Relaxed crystal structures

Ti8O13 (R-3), relaxed in r2SCAN+U+rVV10:
{"group": "R-3", "cell": {"a": 7.89, "c": 13.97}, "sites": [["Ti", "6c", 0, 0, 0.271], ["Ti", "18f", 0.0144, 0.2432, 0.9159], ["O", "3a", 0, 0, 0], ["O", "18f", 0.0183, 0.2011, 0.1684], ["O", "18f", 0.0804, 0.2397, 0.6658]]}

PbTi2O5 (Pmmn), relaxed in r2SCAN+rVV10:
{"group": "Pmmn", "origin": 2, "cell": {"a": 3.787, "b": 11.632, "c": 4.661}, "sites": [["Pb", "2a", 0.25, 0.25, 0.1328], ["Ti", "4e", 0.25, 0.5916, 0.3811], ["O", "2b", 0.25, 0.75, 0.4992], ["O", "4e", 0.25, 0.075, 0.502], ["O", "4e", 0.25, 0.6063, 0.0173]]}

PbTiO4 (I41md), relaxed in r2SCAN+rVV10:
{"group": "I4_1md", "cell": {"a": 6.719, "c": 6.407}, "sites": [["Pb", "4a", 0, 0, 0], ["Ti", "4a", 0, 0, 0.4945], ["O", "8b", 0, 0.3017, 0.5211], ["O", "8b", 0, 0.3104, 0.9758]]}

PbTiO4 (P4/n), relaxed in r2SCAN+rVV10:
{"group": "P4/n", "origin": 2, "cell": {"a": 10.593, "c": 6.42}, "sites": [["Ti", "8g", 0.1089, 0.9309, 0.8905], ["Pb", "8g", 0.1003, 0.9084, 0.372], ["O", "8g", 0.9114, 0.9588, 0.8899], ["O", "8g", 0.9025, 0.9614, 0.3551], ["O", "8g", 0.2863, 0.9186, 0.9052], ["O", "8g", 0.2972, 0.9045, 0.3499]]}

TiO2 (Pbca), relaxed in r2SCAN+rVV10:
{"group": "Pbca", "cell": {"a": 5.124, "b": 9.169, "c": 5.442}, "sites": [["Ti", "8c", 0.1385, 0.1289, 0.0951], ["O", "8c", 0.0355, 0.7305, 0.1105], ["O", "8c", 0.1836, 0.5099, 0.3506]]}
